Relaxed structures from a DFT study of W(CO)6 adsorbed on Si(111), with one H on each top Si atom

They can include metastable forms and reference structures, such as a clean host or a free molecule. Learned potentials proposed many of the starting structures, and made any amorphous part.

A slab (C6H18O6Si54W), relaxed in r2SCAN+rVV10 with the first 27 atoms held:
85
Lattice="11.531 0 0 -5.7655 9.9862 0 0 0 31" pbc="T T F"
H 1.922 1.11 5
H 5.766 1.11 5
H 9.609 1.11 5
H 0 4.438 5
H 3.844 4.438 5
H 7.687 4.438 5
H -1.922 7.767 5
H 1.922 7.767 5
H 5.766 7.767 5
Si 1.922 1.11 6.496
Si 5.766 1.11 6.496
Si 9.609 1.11 6.496
Si 0 4.438 6.496
Si 3.844 4.438 6.496
Si 7.687 4.438 6.496
Si -1.922 7.767 6.496
Si 1.922 7.767 6.496
Si 5.766 7.767 6.496
Si 0 0 7.28
Si 3.844 0 7.28
Si 7.687 0 7.28
Si -1.922 3.329 7.28
Si 1.922 3.329 7.28
Si 5.766 3.329 7.28
Si -3.844 6.657 7.28
Si 0 6.657 7.28
Si 3.844 6.657 7.28
Si 0.002 0.001 9.631
Si 3.842 0.001 9.631
Si 7.688 0.001 9.627
Si -1.921 3.328 9.63
Si 1.923 3.327 9.631
Si 5.765 3.328 9.63
Si -3.843 6.659 9.63
Si -0.001 6.657 9.627
Si 3.845 6.657 9.627
Si 0.001 2.219 10.423
Si 3.845 2.219 10.424
Si 7.688 2.22 10.415
Si -1.922 5.547 10.415
Si 1.923 5.548 10.409
Si 5.767 5.547 10.415
Si -3.843 8.876 10.424
Si 0.001 8.876 10.409
Si 3.844 8.876 10.409
Si -0.002 2.221 12.778
Si 3.848 2.221 12.78
Si 7.689 2.22 12.765
Si -1.922 5.547 12.766
Si 1.923 5.549 12.757
Si 5.767 5.547 12.765
Si -3.843 8.873 12.78
Si 0.003 8.876 12.756
Si 3.843 8.876 12.757
Si 1.923 1.109 13.532
Si 5.773 1.103 13.528
Si 9.606 1.104 13.528
Si 0.004 4.445 13.528
Si 3.843 4.446 13.528
Si 7.689 4.438 13.532
Si -1.912 7.765 13.528
Si 1.923 7.767 13.521
Si 5.759 7.765 13.528
H 1.921 1.11 15.03
H 5.791 1.082 15.022
H 9.591 1.085 15.022
H 7.689 4.438 15.027
H 0.013 4.467 15.022
H 3.834 4.472 15.022
H -1.886 7.76 15.022
H 1.923 7.767 15.017
H 5.733 7.76 15.022
O 4.197 2.429 16.907
O -3.848 8.473 16.916
O -0.351 2.425 16.96
C 0.475 1.95 17.59
C 3.384 1.951 17.553
C -3.838 9.417 17.56
W 1.945 1.105 18.739
C 0.516 0.263 19.941
C 3.412 0.261 19.894
C 1.964 2.771 19.932
O -1.535 9.776 20.536
O 1.976 3.699 20.598
O 5.485 9.779 20.612

A slab (C6H18O6Si54W), relaxed in r2SCAN+rVV10 with the first 27 atoms held:
85
Lattice="11.531 0 0 -5.7655 9.9862 0 0 0 31" pbc="T T F"
H 1.922 1.11 5
H 5.766 1.11 5
H 9.609 1.11 5
H 0 4.438 5
H 3.844 4.438 5
H 7.687 4.438 5
H -1.922 7.767 5
H 1.922 7.767 5
H 5.766 7.767 5
Si 1.922 1.11 6.496
Si 5.766 1.11 6.496
Si 9.609 1.11 6.496
Si 0 4.438 6.496
Si 3.844 4.438 6.496
Si 7.687 4.438 6.496
Si -1.922 7.767 6.496
Si 1.922 7.767 6.496
Si 5.766 7.767 6.496
Si 0 0 7.28
Si 3.844 0 7.28
Si 7.687 0 7.28
Si -1.922 3.329 7.28
Si 1.922 3.329 7.28
Si 5.766 3.329 7.28
Si -3.844 6.657 7.28
Si 0 6.657 7.28
Si 3.844 6.657 7.28
Si 0.002 0.001 9.63
Si 3.842 0.001 9.63
Si 7.688 0.001 9.627
Si -1.921 3.328 9.63
Si 1.922 3.326 9.63
Si 5.765 3.328 9.63
Si -3.843 6.658 9.63
Si -0.001 6.656 9.627
Si 3.845 6.656 9.627
Si 0.001 2.219 10.422
Si 3.845 2.219 10.422
Si 7.688 2.219 10.417
Si -1.922 5.547 10.417
Si 1.922 5.548 10.408
Si 5.767 5.547 10.418
Si -3.843 8.876 10.422
Si 0.001 8.876 10.408
Si 3.844 8.876 10.407
Si 0.001 2.218 12.777
Si 3.845 2.219 12.777
Si 7.689 2.215 12.77
Si -1.919 5.548 12.77
Si 1.922 5.549 12.755
Si 5.764 5.548 12.77
Si -3.842 8.876 12.777
Si 0.003 8.875 12.755
Si 3.843 8.874 12.754
Si 1.923 1.108 13.54
Si 5.768 1.102 13.528
Si 9.61 1.101 13.528
Si 0.006 4.441 13.529
Si 3.839 4.442 13.528
Si 7.689 4.437 13.526
Si -1.914 7.768 13.528
Si 1.923 7.766 13.519
Si 5.761 7.768 13.529
H 1.924 1.108 15.035
H 5.778 1.076 15.022
H 9.601 1.073 15.021
H 7.689 4.436 15.024
H 0.024 4.461 15.023
H 3.821 4.463 15.022
H -1.886 7.774 15.022
H 1.924 7.766 15.015
H 5.735 7.773 15.022
O -1.578 3.095 16.93
O 5.395 3.13 16.922
O -3.823 7.055 16.93
C 6.22 3.597 17.561
C 9.133 3.573 17.566
C 7.699 6.106 17.567
W 7.681 4.423 18.734
C 7.66 2.749 19.913
C -2.396 5.241 19.923
C 6.239 5.272 19.916
O 7.648 1.815 20.572
O -1.585 5.696 20.587
O 5.435 5.745 20.575

A slab (C6H18O6Si54W), relaxed in r2SCAN+rVV10 with the first 27 atoms held:
85
Lattice="11.531 0 0 -5.7655 9.9862 0 0 0 31" pbc="T T F"
H 1.922 1.11 5
H 5.766 1.11 5
H 9.609 1.11 5
H 0 4.438 5
H 3.844 4.438 5
H 7.687 4.438 5
H -1.922 7.767 5
H 1.922 7.767 5
H 5.766 7.767 5
Si 1.922 1.11 6.496
Si 5.766 1.11 6.496
Si 9.609 1.11 6.496
Si 0 4.438 6.496
Si 3.844 4.438 6.496
Si 7.687 4.438 6.496
Si -1.922 7.767 6.496
Si 1.922 7.767 6.496
Si 5.766 7.767 6.496
Si 0 0 7.28
Si 3.844 0 7.28
Si 7.687 0 7.28
Si -1.922 3.329 7.28
Si 1.922 3.329 7.28
Si 5.766 3.329 7.28
Si -3.844 6.657 7.28
Si 0 6.657 7.28
Si 3.844 6.657 7.28
Si 3.844 0 9.63
Si -1.922 3.328 9.626
Si 1.923 3.33 9.629
Si 5.764 3.33 9.629
Si 0.002 6.657 9.629
Si 3.844 6.656 9.633
Si 7.685 6.657 9.629
Si 1.922 9.984 9.628
Si 5.765 9.984 9.628
Si 0.002 2.217 10.406
Si 3.844 2.219 10.417
Si 7.687 2.218 10.408
Si -1.921 5.549 10.407
Si 1.922 5.548 10.425
Si 5.766 5.548 10.424
Si -3.843 8.876 10.417
Si 0.001 8.876 10.418
Si 3.844 8.876 10.42
Si 0.001 2.217 12.752
Si 3.844 2.218 12.77
Si 7.688 2.218 12.754
Si -1.921 5.547 12.754
Si 1.919 5.545 12.781
Si 5.77 5.545 12.78
Si -3.842 8.876 12.77
Si 0 8.876 12.77
Si 3.845 8.879 12.774
Si 1.92 1.111 13.528
Si 5.77 1.111 13.528
Si 9.611 1.117 13.521
Si -0.009 4.431 13.522
Si 3.845 4.436 13.536
Si 7.698 4.431 13.523
Si -1.92 7.762 13.529
Si 1.923 7.769 13.534
Si 5.767 7.768 13.534
H 1.913 1.114 15.024
H 5.777 1.114 15.024
H 9.612 1.147 15.013
H -0.044 4.407 15.012
H 3.845 4.427 15.032
H 7.731 4.411 15.014
H -1.92 7.754 15.025
H 1.923 7.779 15.031
H 5.768 7.778 15.031
O 1.537 5.414 16.917
O 6.107 5.398 16.951
O 3.84 9.34 17.068
C 5.277 5.849 17.595
C 2.361 5.86 17.572
C 3.83 8.37 17.671
W 3.812 6.648 18.78
C 3.794 4.932 19.898
C 2.358 7.444 19.984
C 5.251 7.434 20.009
O 3.783 3.974 20.522
O 1.548 7.887 20.657
O 6.052 7.872 20.696

A slab (C6H18O6Si54W), relaxed in r2SCAN+rVV10 with the first 27 atoms held:
85
Lattice="11.531 0 0 -5.7655 9.9862 0 0 0 31" pbc="T T F"
H 1.922 1.11 5
H 5.766 1.11 5
H 9.609 1.11 5
H 0 4.438 5
H 3.844 4.438 5
H 7.687 4.438 5
H -1.922 7.767 5
H 1.922 7.767 5
H 5.766 7.767 5
Si 1.922 1.11 6.496
Si 5.766 1.11 6.496
Si 9.609 1.11 6.496
Si 0 4.438 6.496
Si 3.844 4.438 6.496
Si 7.687 4.438 6.496
Si -1.922 7.767 6.496
Si 1.922 7.767 6.496
Si 5.766 7.767 6.496
Si 0 0 7.28
Si 3.844 0 7.28
Si 7.687 0 7.28
Si -1.922 3.329 7.28
Si 1.922 3.329 7.28
Si 5.766 3.329 7.28
Si -3.844 6.657 7.28
Si 0 6.657 7.28
Si 3.844 6.657 7.28
Si 3.844 0 9.631
Si 7.687 0 9.63
Si 1.925 3.33 9.627
Si 5.764 3.329 9.63
Si 9.606 3.332 9.625
Si -3.844 6.658 9.63
Si 0 6.658 9.631
Si 3.843 6.657 9.63
Si 5.765 9.982 9.627
Si -0.001 2.219 10.392
Si 3.845 2.218 10.422
Si 7.687 2.22 10.414
Si -1.922 5.549 10.418
Si 1.923 5.548 10.418
Si 5.766 5.548 10.417
Si -3.843 8.876 10.418
Si 0 8.876 10.421
Si 3.843 8.876 10.419
Si -0.002 2.22 12.73
Si 3.842 2.217 12.777
Si 7.691 2.22 12.764
Si -1.92 5.546 12.771
Si 1.921 5.545 12.771
Si 5.765 5.547 12.769
Si -3.845 8.879 12.771
Si 0 8.877 12.775
Si 3.844 8.878 12.772
Si 1.907 1.116 13.519
Si 5.772 1.112 13.531
Si 9.619 1.116 13.518
Si 0 4.425 13.519
Si 3.845 4.438 13.534
Si 7.688 4.438 13.53
Si -1.923 7.766 13.532
Si 1.923 7.765 13.533
Si 5.766 7.766 13.532
H 1.855 1.139 15.009
H 5.794 1.118 15.027
H 9.65 1.141 15.009
H 0.001 4.379 15.01
H 3.845 4.441 15.03
H 7.688 4.434 15.026
H -1.928 7.761 15.029
H 1.925 7.763 15.03
H 5.766 7.765 15.029
O 3.625 0.307 16.82
O 8.178 0.093 17.045
O -0.028 6.248 16.977
C -1.371 9.789 17.498
C -0.025 7.206 17.601
C 1.536 9.656 17.643
W -0.015 8.902 18.747
C 5.764 0.608 19.902
C -1.562 8.153 19.862
C 1.327 8.025 20.022
O 5.772 1.553 20.544
O -2.426 7.737 20.482
O 2.075 7.537 20.735
